Relaxed point defects in ZrS2Se (P21/m)

Each is one defect in a periodic cell, named by the atoms that it adds and removes. Nearby atoms may have rearranged, and its site needn't be the most stable one. Unless it was free, the lattice is the bulk crystal's, which may come from another functional.

One interstitial S atom (S25Se12Zr12, charge -2), loosely relaxed in r2SCAN+rVV10:
49
Lattice="4.1854 0 9.038 10.6894 0 -0.0203 0 11.0613 0" pbc="T T T"
S 10.234 9.087 0.735
S 1.891 2.842 1.515
S 5.159 2.794 1.549
S 1.741 6.506 1.454
S 7.188 6.493 1.519
S 7.222 2.765 1.554
S 10.527 2.768 1.58
S 10.403 6.208 1.607
S 5.122 6.444 1.559
S 4.944 10.195 1.616
S 7.175 10.192 1.58
S 2.165 10.293 1.722
S 9.821 10.532 2.035
Zr 11.389 8.475 2.879
Zr 11.633 0.905 3.038
Zr 6.118 8.359 3.032
Zr 6.145 0.915 3.082
Zr 6.2 4.622 3.084
Zr 11.561 4.598 3.114
Se 3.472 8.278 3.95
Se 3.531 4.539 3.994
Se 8.791 8.314 4.048
Se 3.545 0.986 4.087
Se 8.813 1.019 4.131
Se 8.853 4.609 4.052
Se 11.492 6.524 5.009
Se 6.187 2.796 5.138
Se 11.537 2.774 5.148
Se 6.183 6.466 5.069
Se 6.17 10.148 5.109
Se 11.503 10.163 5.095
Zr 3.472 6.405 5.918
Zr 8.854 6.491 6.044
Zr 3.499 10.108 5.976
Zr 3.514 2.744 6.119
Zr 8.856 2.808 6.118
Zr 8.842 10.171 6.074
S 4.563 8.179 7.33
S 13.145 8.236 7.348
S 4.56 0.857 7.591
S 9.885 0.94 7.615
S 13.189 0.857 7.597
S 7.82 0.955 7.637
S 4.535 4.634 7.563
S 13.158 4.624 7.558
S 7.851 4.676 7.641
S 9.919 4.668 7.586
S 7.814 8.324 7.61
S 9.893 8.322 7.573

One interstitial S atom (S25Se12Zr12, charge -4), loosely relaxed in r2SCAN+rVV10:
49
Lattice="4.1854 0 9.038 10.6894 0 -0.0203 0 11.0613 0" pbc="T T T"
S 3.476 8.308 1.103
S 5.005 6.761 1.309
S 4.997 9.835 1.308
S 1.698 2.763 1.536
S 5.093 2.77 1.475
S 7.153 2.759 1.484
S 10.323 2.773 1.503
S 1.658 6.345 1.494
S 10.165 6.396 1.533
S 1.651 10.247 1.484
S 10.135 10.195 1.536
S 7.532 6.326 1.659
S 7.541 10.252 1.658
Zr 6.278 8.292 2.862
Zr 11.378 8.3 2.93
Zr 6.124 0.835 2.962
Zr 11.347 0.902 3.035
Zr 11.358 4.623 3.047
Zr 6.129 4.687 2.968
Se 3.419 0.881 3.957
Se 3.422 4.643 3.956
Se 8.82 8.296 4.009
Se 8.753 0.951 4.084
Se 8.758 4.589 4.088
Se 3.428 8.293 4.055
Se 6.12 2.768 4.992
Se 6.095 6.455 4.973
Se 11.447 6.462 5.013
Se 6.097 10.144 4.973
Se 11.444 10.134 5.009
Se 11.444 2.761 5.075
Zr 3.456 2.767 5.926
Zr 8.766 2.767 6.069
Zr 3.448 6.555 6.08
Zr 8.767 6.564 6.093
Zr 3.45 10.039 6.079
Zr 8.77 10.034 6.089
S 7.362 8.303 7.255
S 4.751 8.296 7.442
S 10.085 8.3 7.38
S 12.894 8.296 7.449
S 4.507 0.941 7.488
S 13.137 0.952 7.51
S 4.504 4.582 7.492
S 13.133 4.584 7.508
S 7.755 0.915 7.623
S 9.815 0.909 7.571
S 7.753 4.63 7.618
S 9.814 4.624 7.573

One interstitial S atom (S25Se12Zr12, charge -3, atomic moments summing to 0.6 μB), loosely relaxed in r2SCAN+rVV10:
49
Lattice="4.1854 0 9.038 10.6894 0 -0.0203 0 11.0613 0" pbc="T T T"
S 3.542 8.287 0.844
S 5.108 6.767 1.23
S 5.068 9.792 1.215
S 1.678 2.762 1.508
S 5.126 2.763 1.491
S 7.184 2.765 1.533
S 10.301 2.767 1.505
S 1.627 6.389 1.498
S 10.178 6.388 1.548
S 1.623 10.195 1.491
S 10.166 10.205 1.549
S 7.487 6.29 1.702
S 7.488 10.301 1.703
Zr 6.27 8.298 2.863
Zr 6.143 0.872 3.016
Zr 11.346 0.917 3.035
Zr 11.351 4.608 3.041
Zr 6.139 4.656 3.018
Zr 11.338 8.298 2.964
Se 3.422 0.893 3.923
Se 3.422 4.633 3.924
Se 3.407 8.294 3.965
Se 8.8 8.3 4.033
Se 8.763 0.947 4.121
Se 8.763 4.593 4.121
Se 6.125 2.769 5.048
Se 11.445 6.446 5.013
Se 6.086 6.477 5.002
Se 6.086 10.122 5.005
Se 11.444 10.15 5.013
Se 11.446 2.764 5.073
Zr 3.45 2.766 5.93
Zr 3.419 6.512 6.003
Zr 3.418 10.084 6.004
Zr 8.775 2.771 6.105
Zr 8.795 6.566 6.126
Zr 8.799 10.039 6.125
S 7.349 8.309 7.328
S 10.175 8.298 7.346
S 4.488 0.925 7.469
S 13.116 0.947 7.491
S 4.489 4.6 7.467
S 13.117 4.594 7.489
S 4.526 8.298 7.487
S 12.944 8.298 7.45
S 9.834 0.915 7.594
S 9.836 4.623 7.591
S 7.775 0.903 7.657
S 7.777 4.65 7.657

Zr in place of one Se atom (S24Se11Zr13, charge +2), loosely relaxed in r2SCAN+rVV10:
48
Lattice="4.1854 0 9.038 10.6894 0 -0.0203 0 11.0613 0" pbc="T T T"
Zr 3.484 0.917 0.939
S 1.701 6.45 1.508
S 7.196 6.448 1.518
S 5.134 6.458 1.547
S 10.33 6.457 1.536
S 7.669 2.823 1.631
S 9.863 2.829 1.616
S 7.666 10.076 1.636
S 9.859 10.079 1.61
S 1.865 2.634 1.685
S 5.007 2.667 1.735
S 1.849 10.264 1.663
S 4.993 10.242 1.761
Zr 6.456 0.923 2.922
Zr 11.1 0.923 2.873
Zr 6.183 4.603 3.045
Zr 11.375 4.586 3.016
Zr 6.188 8.302 3.048
Zr 11.376 8.319 3.018
Se 3.428 4.576 3.985
Se 3.426 8.329 3.986
Se 8.784 4.674 4.102
Se 8.786 8.239 4.108
Se 8.786 0.923 4.18
Se 6.048 2.728 5.047
Se 11.496 2.709 5.039
Se 11.5 10.194 5.04
Se 6.122 6.45 5.091
Se 11.449 6.45 5.056
Se 6.055 10.171 5.05
Zr 3.437 6.454 6.009
Zr 3.42 2.879 6.094
Zr 8.777 2.867 6.05
Zr 3.425 10.026 6.094
Zr 8.781 10.047 6.061
Zr 8.788 6.449 6.156
S 7.557 0.935 7.436
S 13.059 0.924 7.435
S 4.443 0.919 7.468
S 4.485 4.636 7.572
S 9.853 4.592 7.624
S 13.098 4.647 7.573
S 4.497 8.263 7.562
S 9.858 8.307 7.617
S 13.111 8.265 7.586
S 9.647 0.925 7.679
S 7.78 4.586 7.696
S 7.785 8.323 7.695

Zr in place of one Se atom (S24Se11Zr13, charge +4), relaxed in r2SCAN+rVV10:
48
Lattice="4.1854 0 9.038 10.6894 0 -0.0203 0 11.0613 0" pbc="T T T"
S 7.095 2.894 1.348
S 4.981 10.203 1.346
S 7.131 6.435 1.436
S 1.859 10.198 1.357
S 1.751 2.749 1.502
S 5.029 2.762 1.495
S 10.372 2.898 1.462
S 1.748 6.45 1.465
S 10.371 6.427 1.514
S 5.064 6.468 1.452
S 7.163 10.134 1.489
S 10.372 10.121 1.531
Zr 6.331 1.03 2.891
Zr 11.208 1.018 2.933
Zr 6.14 8.256 2.942
Zr 6.088 4.633 3.004
Zr 11.452 4.635 3.045
Zr 11.413 8.249 2.966
Zr 3.43 10.371 3.299
Se 8.764 0.988 3.933
Se 3.427 7.972 3.923
Se 8.768 8.358 3.949
Se 3.432 4.499 4.01
Se 8.762 4.644 3.971
Se 5.742 10.29 4.906
Se 11.807 10.277 4.928
Se 6.035 2.741 5.006
Se 11.529 2.735 5.025
Se 6.089 6.502 5.048
Se 11.467 6.501 5.072
Zr 8.757 10.196 5.94
Zr 8.771 2.833 6.002
Zr 8.776 6.494 5.997
Zr 3.444 2.801 6.126
Zr 3.441 6.345 6.114
Zr 3.438 10.025 6.387
S 9.829 8.407 7.441
S 9.814 0.937 7.452
S 7.746 0.95 7.478
S 7.76 4.658 7.54
S 9.828 4.655 7.496
S 7.759 8.398 7.485
S 4.496 0.934 7.625
S 13.104 0.946 7.64
S 4.513 4.546 7.604
S 13.121 4.544 7.638
S 4.511 8.111 7.676
S 13.118 8.111 7.717

Zr in place of one Se atom (S24Se11Zr13, charge +6), relaxed in r2SCAN+rVV10:
48
Lattice="4.1854 0 9.038 10.6894 0 -0.0203 0 11.0613 0" pbc="T T T"
Zr 3.342 0.904 0.472
S 6.942 2.75 1.378
S 6.907 10.146 1.367
S 7.041 6.448 1.491
S 4.97 6.452 1.535
S 4.89 2.704 1.611
S 10.528 2.757 1.561
S 1.85 6.451 1.636
S 10.472 6.458 1.624
S 10.495 10.148 1.575
S 1.871 10.155 1.602
S 1.901 2.714 1.65
S 4.865 10.218 1.675
Zr 6.238 0.929 3.094
Zr 6.034 4.669 3.056
Zr 6.037 8.226 3.06
Zr 11.339 0.913 3.196
Zr 11.5 4.669 3.157
Zr 11.497 8.237 3.162
Se 8.788 0.922 3.917
Se 8.767 4.652 3.916
Se 8.76 8.267 3.929
Se 3.433 4.581 4.139
Se 3.435 8.327 4.141
Se 6.003 2.762 5.036
Se 6.015 10.138 5.04
Se 6.106 6.446 5.106
Se 11.565 2.73 5.169
Se 11.456 6.454 5.185
Se 11.568 10.177 5.174
Zr 8.827 2.919 5.876
Zr 8.819 10.01 5.904
Zr 8.757 6.458 6.055
Zr 3.46 6.455 6.168
Zr 3.476 2.895 6.274
Zr 3.486 10.011 6.275
S 7.56 0.959 7.05
S 7.765 4.541 7.548
S 9.834 4.612 7.502
S 9.839 8.291 7.502
S 4.588 0.918 7.63
S 7.77 8.381 7.568
S 13.201 0.925 7.666
S 4.554 4.663 7.713
S 4.556 8.239 7.717
S 9.54 0.897 7.763
S 13.165 4.652 7.767
S 13.166 8.257 7.768

Zr in place of one Se atom (S24Se11Zr13, charge -2), loosely relaxed in r2SCAN+rVV10:
48
Lattice="4.1854 0 9.038 10.6894 0 -0.0203 0 11.0613 0" pbc="T T T"
S 7.681 2.868 1.527
S 9.865 2.866 1.525
S 1.691 6.454 1.493
S 5.12 6.455 1.529
S 7.174 6.453 1.509
S 10.326 6.451 1.526
S 7.673 10.036 1.53
S 9.859 10.041 1.521
S 1.892 2.618 1.678
S 4.943 2.632 1.666
S 1.889 10.281 1.678
S 4.942 10.273 1.672
Zr 6.479 0.924 2.733
Zr 11.057 0.919 2.754
Zr 3.439 0.92 2.951
Zr 6.159 4.513 2.983
Zr 11.379 4.515 2.973
Zr 6.156 8.387 2.992
Zr 11.373 8.386 2.972
Se 3.424 4.537 3.964
Se 3.418 8.368 3.965
Se 8.766 0.92 4.134
Se 8.771 4.62 4.086
Se 8.766 8.285 4.088
Se 6.061 2.668 4.997
Se 11.483 2.668 4.988
Se 6.102 6.453 5.013
Se 11.448 6.451 5.001
Se 11.473 10.232 4.995
Se 6.053 10.254 4.985
Zr 3.429 2.719 6.031
Zr 3.435 6.454 5.975
Zr 3.424 10.189 6.029
Zr 8.773 2.754 6.071
Zr 8.775 6.452 6.077
Zr 8.775 10.154 6.074
S 4.486 0.916 7.55
S 4.481 4.599 7.487
S 13.102 4.621 7.488
S 4.48 8.297 7.486
S 13.102 8.297 7.49
S 7.768 0.925 7.647
S 9.831 0.922 7.587
S 13.103 0.928 7.573
S 7.753 4.601 7.619
S 9.825 4.593 7.584
S 7.749 8.309 7.613
S 9.821 8.304 7.586

Zr in place of one Se atom (S24Se11Zr13, charge +1, atomic moments summing to 0.5 μB), loosely relaxed in r2SCAN+rVV10:
48
Lattice="4.1854 0 9.038 10.6894 0 -0.0203 0 11.0613 0" pbc="T T T"
Zr 3.485 0.917 0.994
S 1.693 6.457 1.504
S 7.202 6.451 1.52
S 10.325 6.458 1.532
S 7.672 2.806 1.639
S 9.861 2.813 1.622
S 5.143 6.458 1.553
S 7.669 10.094 1.646
S 9.86 10.094 1.62
S 1.857 2.656 1.666
S 5.009 2.687 1.727
S 1.843 10.247 1.655
S 4.997 10.217 1.747
Zr 6.416 0.923 2.945
Zr 11.133 0.924 2.892
Zr 6.19 4.589 3.046
Zr 11.371 4.575 3.012
Zr 11.369 8.327 3.02
Zr 6.193 8.316 3.053
Se 3.428 4.582 3.977
Se 3.424 8.321 3.979
Se 8.787 4.665 4.107
Se 8.786 8.238 4.11
Se 8.782 0.917 4.192
Se 11.489 2.719 5.04
Se 11.485 10.192 5.044
Se 6.064 2.743 5.058
Se 6.123 6.452 5.088
Se 11.448 6.453 5.053
Se 6.064 10.168 5.059
Zr 3.427 2.832 6.049
Zr 3.437 6.453 6.005
Zr 3.426 10.073 6.049
Zr 8.778 2.856 6.056
Zr 8.779 10.055 6.069
Zr 8.788 6.454 6.153
S 13.06 0.927 7.442
S 4.444 0.915 7.485
S 7.565 0.931 7.467
S 4.484 4.607 7.543
S 13.099 4.619 7.541
S 4.49 8.289 7.535
S 9.852 4.595 7.628
S 9.853 8.304 7.629
S 13.106 8.291 7.551
S 9.656 0.917 7.698
S 7.781 4.593 7.696
S 7.781 8.318 7.7

Zr in place of one Se atom (S24Se11Zr13, charge +3, atomic moments summing to 0.5 μB), relaxed in r2SCAN+rVV10:
48
Lattice="4.1854 0 9.038 10.6894 0 -0.0203 0 11.0613 0" pbc="T T T"
S 7.125 2.891 1.374
S 7.132 6.453 1.44
S 1.864 10.222 1.385
S 4.974 10.222 1.379
S 1.736 2.763 1.491
S 5.056 2.78 1.486
S 10.356 2.888 1.462
S 10.375 6.442 1.505
S 1.751 6.471 1.47
S 5.066 6.491 1.46
S 7.176 10.156 1.527
S 10.358 10.14 1.554
Zr 6.275 1.051 2.932
Zr 11.255 1.036 2.962
Zr 6.097 4.645 2.999
Zr 11.444 4.641 3.029
Zr 6.139 8.278 2.964
Zr 11.411 8.27 2.98
Zr 3.429 10.431 3.316
Se 8.764 0.985 3.945
Se 3.431 4.52 3.975
Se 8.767 4.65 3.974
Se 3.425 8.018 3.975
Se 8.769 8.349 3.959
Se 5.822 10.244 4.93
Se 11.724 10.233 4.948
Se 11.496 2.747 5.022
Se 6.07 2.756 5.013
Se 6.095 6.484 5.05
Se 11.46 6.484 5.066
Zr 8.76 10.198 5.938
Zr 3.444 2.723 6.014
Zr 8.773 2.828 6.003
Zr 8.776 6.493 6.005
Zr 3.44 6.321 6.105
Zr 3.435 10.021 6.344
S 9.816 0.939 7.463
S 7.749 0.952 7.49
S 4.504 4.473 7.544
S 7.758 4.657 7.548
S 9.826 4.655 7.508
S 7.76 8.394 7.495
S 9.828 8.403 7.452
S 4.49 0.917 7.597
S 13.102 0.93 7.606
S 13.118 4.475 7.568
S 4.505 8.105 7.659
S 13.115 8.106 7.696

Zr in place of one Se atom (S24Se11Zr13, charge +5, atomic moments summing to 0.6 μB), relaxed in r2SCAN+rVV10:
48
Lattice="4.1854 0 9.038 10.6894 0 -0.0203 0 11.0613 0" pbc="T T T"
Zr 3.48 0.898 0.611
S 10.503 2.746 1.528
S 7.036 2.751 1.451
S 7.075 6.449 1.516
S 7.038 10.149 1.451
S 10.471 10.155 1.541
S 1.904 2.705 1.638
S 4.955 2.743 1.624
S 1.835 6.453 1.586
S 5.005 6.452 1.556
S 10.457 6.455 1.591
S 1.885 10.191 1.613
S 4.95 10.168 1.661
Zr 6.256 0.922 3.113
Zr 6.066 4.661 3.079
Zr 11.495 4.651 3.109
Zr 6.068 8.24 3.077
Zr 11.492 8.257 3.108
Zr 11.332 0.914 3.155
Se 8.788 0.923 3.961
Se 8.779 4.633 3.951
Se 8.773 8.281 3.955
Se 3.433 4.572 4.107
Se 3.433 8.334 4.107
Se 11.54 2.742 5.131
Se 5.998 2.754 5.066
Se 6.105 6.45 5.119
Se 11.457 6.455 5.14
Se 6.001 10.147 5.069
Se 11.541 10.163 5.135
Zr 8.795 2.88 5.931
Zr 8.792 10.037 5.946
Zr 3.442 6.453 6.134
Zr 8.77 6.459 6.054
Zr 3.431 2.884 6.243
Zr 3.435 10.022 6.245
S 7.521 0.941 7.18
S 9.837 4.604 7.512
S 9.838 8.303 7.519
S 4.457 0.917 7.64
S 13.069 0.927 7.571
S 7.767 4.568 7.568
S 7.768 8.353 7.582
S 9.589 0.915 7.692
S 4.523 4.658 7.678
S 13.135 4.652 7.735
S 4.523 8.242 7.681
S 13.136 8.256 7.737

Zr in place of one Se atom (S24Se11Zr13, charge -1, atomic moments summing to 0.5 μB), loosely relaxed in r2SCAN+rVV10:
48
Lattice="4.1854 0 9.038 10.6894 0 -0.0203 0 11.0613 0" pbc="T T T"
S 7.674 2.866 1.526
S 9.855 2.866 1.519
S 1.695 6.454 1.492
S 5.114 6.455 1.527
S 7.169 6.455 1.506
S 10.329 6.451 1.524
S 7.667 10.038 1.526
S 9.85 10.04 1.516
S 1.889 2.618 1.653
S 4.938 2.629 1.655
S 1.884 10.282 1.652
S 4.935 10.276 1.659
Zr 6.47 0.922 2.729
Zr 11.053 0.919 2.731
Zr 3.425 0.921 2.895
Zr 6.158 4.521 2.977
Zr 11.378 4.519 2.964
Zr 6.155 8.382 2.986
Zr 11.373 8.382 2.964
Se 3.425 4.529 3.966
Se 3.42 8.377 3.968
Se 8.765 0.92 4.132
Se 8.771 4.615 4.086
Se 8.768 8.291 4.087
Se 6.031 2.677 5.002
Se 11.521 2.672 4.984
Se 6.101 6.453 5.01
Se 11.453 6.451 4.995
Se 6.025 10.243 4.993
Se 11.514 10.229 4.992
Zr 3.436 6.454 5.964
Zr 3.432 2.795 6.087
Zr 8.777 2.754 6.076
Zr 8.778 6.452 6.077
Zr 3.428 10.113 6.086
Zr 8.78 10.154 6.078
S 4.487 0.916 7.533
S 4.482 4.634 7.525
S 13.097 4.652 7.52
S 4.489 8.263 7.518
S 13.105 8.263 7.528
S 7.771 0.925 7.643
S 9.834 0.921 7.588
S 13.102 0.929 7.555
S 7.759 4.6 7.619
S 9.828 4.591 7.586
S 7.758 8.311 7.616
S 9.827 8.305 7.585

Zr in place of one S atom (S23Se12Zr13, charge +2), loosely relaxed in r2SCAN+rVV10:
48
Lattice="4.1854 0 9.038 10.6894 0 -0.0203 0 11.0613 0" pbc="T T T"
S 7.023 2.815 1.406
S 7.037 6.481 1.435
S 7.064 10.174 1.404
S 1.715 2.802 1.502
S 4.95 2.828 1.472
S 10.338 2.824 1.507
S 1.75 6.485 1.502
S 4.969 6.478 1.485
S 10.375 6.497 1.475
S 1.723 10.19 1.525
S 10.347 10.17 1.531
S 4.981 10.151 1.56
Zr 6.004 1.044 2.982
Zr 11.372 0.987 3.01
Zr 6.026 4.635 2.987
Zr 11.4 4.665 3.023
Zr 6.027 8.244 3.031
Zr 11.411 8.301 3.012
Se 8.67 0.937 3.941
Se 8.71 4.684 3.935
Se 8.72 8.255 3.921
Se 3.352 0.984 4.008
Se 3.374 4.69 4.01
Se 3.379 8.324 3.986
Se 6.014 6.424 5.013
Se 6.01 10.246 4.963
Se 6.054 2.784 5.072
Se 11.392 2.806 5.059
Se 11.377 6.496 5.078
Se 11.374 10.197 5.06
Zr 8.747 2.867 5.885
Zr 8.491 10.017 5.888
Zr 3.375 2.865 6.005
Zr 8.604 6.477 6.036
Zr 3.477 10.129 6.019
Zr 3.413 6.54 6.088
S 4.873 8.372 7.398
S 7.133 8.354 7.352
S 9.352 0.82 7.456
S 7.664 4.514 7.526
S 9.724 4.645 7.494
S 9.727 8.293 7.473
S 12.954 8.407 7.538
S 4.423 0.945 7.561
S 13.055 1.044 7.61
S 4.443 4.65 7.554
S 13.07 4.689 7.57
Zr 11.214 10.148 7.802

Zr in place of one S atom (S23Se12Zr13, charge +4), loosely relaxed in r2SCAN+rVV10:
48
Lattice="4.1854 0 9.038 10.6894 0 -0.0203 0 11.0613 0" pbc="T T T"
Zr 8.762 0.909 0.723
S 1.722 2.725 1.412
S 7.154 2.829 1.382
S 10.349 2.817 1.434
S 1.735 6.448 1.429
S 7.151 10.064 1.374
S 10.351 10.085 1.442
S 1.722 10.17 1.407
S 5.098 2.719 1.534
S 5.127 6.46 1.505
S 7.191 6.451 1.508
S 10.358 6.455 1.466
S 5.095 10.184 1.546
Zr 11.478 0.927 3.047
Zr 11.43 4.665 3
Zr 11.431 8.239 3.004
Zr 6.116 0.924 3.107
Zr 6.146 4.66 3.059
Zr 6.148 8.244 3.066
Se 3.449 0.919 3.912
Se 8.798 0.922 3.914
Se 3.442 4.672 3.86
Se 3.44 8.243 3.864
Se 8.79 4.621 3.987
Se 8.794 8.291 3.99
Se 11.48 2.774 5.016
Se 11.477 6.445 5.033
Se 11.479 10.123 5.013
Se 6.12 2.753 5.099
Se 6.12 6.452 5.09
Se 6.121 10.157 5.105
Zr 3.448 2.917 5.839
Zr 3.447 9.995 5.851
Zr 8.831 2.797 6.029
Zr 3.451 6.453 5.983
Zr 8.813 6.455 6.042
Zr 8.83 10.113 6.033
S 9.951 0.928 7.469
S 13.798 0.934 7.497
S 4.483 4.576 7.475
S 9.877 4.614 7.54
S 13.104 4.604 7.461
S 4.484 8.328 7.478
S 9.878 8.3 7.542
S 13.104 8.304 7.465
S 7.877 0.925 7.583
S 7.811 4.602 7.579
S 7.812 8.303 7.582

Zr in place of one S atom (S23Se12Zr13, charge -2), loosely relaxed in r2SCAN+rVV10:
48
Lattice="4.1854 0 9.038 10.6894 0 -0.0203 0 11.0613 0" pbc="T T T"
Zr 8.859 0.926 1.025
S 1.853 6.448 1.423
S 7.071 6.446 1.429
S 7.194 2.741 1.471
S 10.42 2.77 1.514
S 5.017 6.46 1.463
S 10.488 6.468 1.46
S 10.426 10.144 1.497
S 7.197 10.16 1.483
S 2.343 2.783 1.582
S 4.554 2.788 1.571
S 2.349 10.118 1.588
S 4.565 10.119 1.573
Zr 5.906 0.926 2.849
Zr 11.705 0.924 2.87
Zr 11.551 4.565 2.946
Zr 6.043 4.55 2.951
Zr 11.556 8.342 2.953
Zr 6.049 8.351 2.957
Se 8.775 0.922 3.914
Se 8.793 4.605 3.89
Se 8.795 8.31 3.894
Se 3.448 4.671 4.006
Se 3.456 8.221 4.01
Se 3.474 0.914 4.095
Se 6.09 2.732 5.026
Se 11.494 2.751 4.992
Se 6.116 6.447 4.981
Se 11.489 6.456 4.98
Se 6.089 10.171 5.029
Se 11.491 10.165 4.993
Zr 8.804 2.775 5.918
Zr 8.803 6.454 5.899
Zr 8.804 10.141 5.924
Zr 3.43 2.867 5.964
Zr 3.463 6.453 6.049
Zr 3.435 10.043 5.97
S 9.856 0.919 7.447
S 9.847 4.613 7.45
S 9.853 8.282 7.438
S 7.79 0.935 7.479
S 13.515 0.91 7.546
S 7.784 4.624 7.465
S 7.791 8.298 7.468
S 4.493 4.556 7.576
S 13.12 4.615 7.594
S 4.5 8.328 7.575
S 13.128 8.288 7.597

Zr in place of one S atom (S23Se12Zr13, charge -4), loosely relaxed in r2SCAN+rVV10:
48
Lattice="4.1854 0 9.038 10.6894 0 -0.0203 0 11.0613 0" pbc="T T T"
S 7.188 6.404 1.338
S 5.132 6.429 1.423
S 7.707 2.691 1.477
S 10.476 2.738 1.511
S 1.757 6.429 1.468
S 2.02 2.741 1.606
S 4.805 2.73 1.603
S 10.389 6.405 1.556
S 2.022 10.08 1.624
S 4.839 10.075 1.554
S 7.579 10.094 1.558
S 10.171 10.104 1.617
Zr 6.154 0.831 2.735
Zr 6.166 4.479 2.825
Zr 11.524 0.832 2.933
Zr 6.182 8.383 2.858
Zr 11.514 4.545 3.027
Zr 11.451 8.343 2.987
Se 3.507 4.683 3.932
Se 3.52 0.902 3.994
Se 8.835 4.512 4.032
Se 3.468 8.224 3.986
Se 8.856 0.896 4.061
Se 8.808 8.257 4.086
Se 6.176 2.661 4.861
Se 6.171 6.437 4.864
Se 11.574 2.704 5.046
Se 11.519 6.431 5.05
Se 6.124 10.126 4.953
Se 11.501 10.105 5.084
Zr 3.67 2.873 5.91
Zr 3.488 10.089 5.913
Zr 8.781 6.332 6.035
Zr 3.604 6.405 6.043
Zr 8.742 10.191 6.116
Zr 8.655 2.618 6.207
S 5.076 4.564 7.344
S 7.299 0.844 7.355
S 7.315 4.559 7.391
S 13.147 4.584 7.43
S 10.191 0.848 7.495
S 13.754 1.021 7.513
S 9.955 4.467 7.513
S 13.239 8.267 7.535
S 4.607 8.381 7.501
S 7.734 8.215 7.554
S 9.789 8.234 7.551
Zr 11.65 2.639 8.034

Zr in place of one S atom (S23Se12Zr13, charge +1, atomic moments summing to 0.6 μB), loosely relaxed in r2SCAN+rVV10:
48
Lattice="4.1854 0 9.038 10.6894 0 -0.0203 0 11.0613 0" pbc="T T T"
S 7.027 2.803 1.416
S 7.029 6.47 1.438
S 7.046 10.17 1.403
S 1.714 2.801 1.497
S 4.954 2.816 1.479
S 10.338 2.823 1.506
S 1.743 6.493 1.501
S 4.962 6.471 1.485
S 10.369 6.502 1.477
S 1.717 10.189 1.512
S 10.34 10.182 1.528
S 4.958 10.156 1.573
Zr 6.013 1.028 2.997
Zr 11.374 0.982 3.013
Zr 6.026 4.629 2.991
Zr 11.396 4.668 3.02
Zr 6.022 8.251 3.026
Zr 11.397 8.312 3.015
Se 8.681 0.921 3.947
Se 8.71 4.683 3.934
Se 8.697 8.273 3.911
Se 3.359 0.972 4.01
Se 3.372 4.685 4.01
Se 3.376 8.324 3.987
Se 11.387 2.812 5.047
Se 6.014 6.43 5.007
Se 6.032 10.231 4.977
Se 6.048 2.782 5.075
Se 11.38 6.504 5.06
Se 11.39 10.197 5.051
Zr 8.731 2.849 5.888
Zr 3.368 2.855 5.999
Zr 8.619 6.501 6.029
Zr 8.541 9.998 5.962
Zr 3.49 10.124 6.036
Zr 3.411 6.553 6.089
S 9.377 0.893 7.444
S 7.141 8.333 7.372
S 4.886 8.359 7.407
S 7.668 4.531 7.525
S 4.436 4.647 7.549
S 9.724 4.641 7.484
S 9.77 8.268 7.455
S 12.952 8.406 7.517
S 4.405 0.952 7.574
S 13.011 1.029 7.551
S 13.064 4.685 7.562
Zr 11.21 10.188 7.813

Zr in place of one S atom (S23Se12Zr13, charge +3, atomic moments summing to 0.6 μB), loosely relaxed in r2SCAN+rVV10:
48
Lattice="4.1854 0 9.038 10.6894 0 -0.0203 0 11.0613 0" pbc="T T T"
Zr 8.82 0.919 0.92
S 7.153 2.833 1.36
S 10.429 2.845 1.39
S 1.769 6.451 1.446
S 7.158 10.066 1.363
S 10.431 10.058 1.395
S 1.829 2.72 1.491
S 5.067 2.718 1.514
S 5.097 6.458 1.487
S 7.162 6.452 1.472
S 10.393 6.455 1.48
S 1.829 10.175 1.491
S 5.073 10.184 1.516
Zr 11.515 0.921 3.047
Zr 6.13 4.649 3.024
Zr 11.461 4.648 3
Zr 6.132 8.255 3.031
Zr 11.459 8.255 3.007
Zr 6.094 0.924 3.063
Se 8.798 0.922 3.877
Se 3.446 4.658 3.903
Se 3.446 8.253 3.907
Se 3.458 0.919 3.977
Se 8.791 4.61 3.952
Se 8.792 8.297 3.955
Se 11.471 2.775 5.028
Se 11.475 6.449 5.034
Se 11.47 10.131 5.031
Se 6.111 2.757 5.068
Se 6.119 6.451 5.058
Se 6.112 10.151 5.071
Zr 3.433 2.881 5.899
Zr 3.432 10.028 5.906
Zr 8.803 2.795 6
Zr 3.456 6.454 5.991
Zr 8.799 6.454 6
Zr 8.803 10.115 6.003
S 7.791 0.927 7.507
S 9.865 0.923 7.473
S 4.488 4.576 7.492
S 7.783 4.61 7.542
S 9.849 4.612 7.511
S 13.112 4.615 7.493
S 4.487 8.327 7.498
S 7.785 8.3 7.545
S 9.85 8.295 7.512
S 13.11 8.293 7.495
S 13.738 0.928 7.551

Zr in place of one S atom (S23Se12Zr13, charge -1, atomic moments summing to 0.6 μB), loosely relaxed in r2SCAN+rVV10:
48
Lattice="4.1854 0 9.038 10.6894 0 -0.0203 0 11.0613 0" pbc="T T T"
Zr 8.848 0.925 1.03
S 1.853 6.447 1.426
S 7.07 6.448 1.429
S 7.184 2.74 1.466
S 10.42 2.766 1.513
S 5.014 6.459 1.46
S 10.486 6.463 1.462
S 10.428 10.149 1.498
S 7.189 10.161 1.47
S 2.342 2.787 1.595
S 4.558 2.788 1.583
S 2.345 10.115 1.598
S 4.565 10.118 1.582
Zr 5.903 0.924 2.857
Zr 11.713 0.923 2.876
Zr 6.043 4.563 2.949
Zr 11.549 4.575 2.949
Zr 6.048 8.344 2.953
Zr 11.551 8.333 2.951
Se 8.778 0.92 3.902
Se 8.79 4.606 3.886
Se 8.792 8.306 3.888
Se 3.448 4.68 4.007
Se 3.453 8.215 4.01
Se 3.472 0.916 4.096
Se 6.087 2.732 5.023
Se 11.494 2.753 4.993
Se 6.115 6.45 4.984
Se 11.487 6.456 4.983
Se 6.089 10.17 5.024
Se 11.493 10.158 4.995
Zr 8.801 2.78 5.921
Zr 8.802 6.455 5.902
Zr 8.802 10.13 5.925
Zr 3.431 2.869 5.969
Zr 3.434 10.037 5.969
Zr 3.463 6.453 6.057
S 9.851 0.92 7.434
S 9.845 4.614 7.444
S 9.851 8.285 7.437
S 7.784 0.931 7.46
S 7.781 4.623 7.46
S 7.788 8.295 7.467
S 13.59 0.912 7.561
S 4.495 4.56 7.574
S 13.12 4.614 7.59
S 4.502 8.332 7.571
S 13.128 8.291 7.593
